Relaxed structures: amorphous Ga16Se84

A learned potential made each cell by melting and quenching, and DFT then relaxed it at 0 K.

A cell of the glass, with its volume free (Ga16Se84), relaxed in r2SCAN+rVV10:
100
Lattice="14.4322 0 0 0 14.4322 0 0 0 14.4322" pbc="T T T"
Se 11.142 3.138 0.27
Se 12.897 5.865 0.254
Se 13.844 8.056 0.256
Se 2.673 1.62 0.443
Se 2.773 9.491 0.511
Se 8.874 5.888 0.637
Se 2.469 5.415 0.991
Se 8.932 13.87 1.011
Se 2 12.414 1.516
Ga 0.131 5.003 1.731
Se 0.144 13.849 1.81
Se 7.524 12.176 1.874
Se 12.4 11.24 1.956
Se 7.737 2.655 2.181
Se 14.155 2.766 2.409
Se 3.845 13.542 2.416
Se 5.974 5.651 2.488
Se 13.854 8.725 2.59
Se 5.315 7.876 2.667
Se 10.465 10.333 2.954
Se 7.346 8.957 3.188
Se 4.295 2.781 3.373
Se 0.673 6.785 3.423
Se 6.198 1.364 3.451
Se 13.441 12.764 3.513
Se 9.182 3.701 3.674
Se 7.525 12.829 4.121
Se 10.833 2.02 4.232
Se 12.869 3.093 4.397
Se 4.269 10.631 4.378
Se 5.063 4.673 4.476
Se 11.259 6.53 4.532
Se 3.872 12.953 4.699
Ga 9.615 11.855 4.783
Ga 11.219 8.879 4.865
Se 2.069 9.963 4.886
Ga 7.549 8.661 5.539
Se 13.363 9.591 5.572
Ga 14.355 7.433 5.686
Se 11.193 13.377 5.729
Se 7.758 6.247 6.065
Se 0.132 0.472 6.223
Se 2.287 7.989 6.282
Se 9.485 9.934 6.308
Se 3.534 1.787 6.444
Ga 10.129 6.089 6.553
Se 7.147 2.406 6.856
Se 0.847 12.771 6.917
Se 5.74 9.325 7.056
Se 13.791 5.678 7.287
Se 7.174 14.414 7.328
Se 1.413 2.047 7.391
Se 5.784 12.063 7.388
Se 10.68 3.967 7.713
Ga 5.029 3.013 8.025
Se 4.661 5.353 7.975
Se 10.685 13.048 8.011
Se 1.575 5.507 8.186
Ga 6.81 6.335 8.353
Se 10.574 7.646 8.39
Se 12.122 11.233 8.399
Ga 8.639 3.053 8.707
Ga 1.777 7.882 8.77
Se 7.085 8.652 8.903
Se 14.137 12.353 8.927
Ga 12.854 7.08 9.169
Se 4.774 12.261 9.427
Se 14.232 8.927 9.517
Ga 10.321 5.561 9.652
Ga 6.899 0.451 9.78
Se 3.779 8.477 9.813
Se 4.84 1.714 9.974
Se 13.306 0.823 10.112
Se 7.964 5.034 10.068
Se 9.031 1.392 10.308
Se 1.12 0.254 10.589
Se 9.886 10.345 10.725
Se 6.494 12.803 10.918
Se 12.17 5.797 11.066
Se 12.728 2.647 11.448
Ga 3.807 6.785 11.448
Se 10.289 12.509 11.514
Se 4.465 4.486 11.883
Se 8.012 9.482 11.911
Se 1.396 6.532 12.073
Se 13.961 11.62 12.298
Se 0.914 13.483 12.618
Ga 2.409 4.51 13.087
Se 5.299 7.52 13.24
Se 11.85 12.153 13.239
Se 11.756 1.423 13.328
Se 1.113 2.541 13.357
Se 4.574 9.71 13.428
Se 7.91 0.169 13.476
Se 4.258 0.413 13.634
Se 9.191 4.154 13.575
Se 6.241 1.798 13.703
Se 8.687 9.462 14.147
Ga 1.794 7.437 14.263
Se 10.221 7.739 14.425
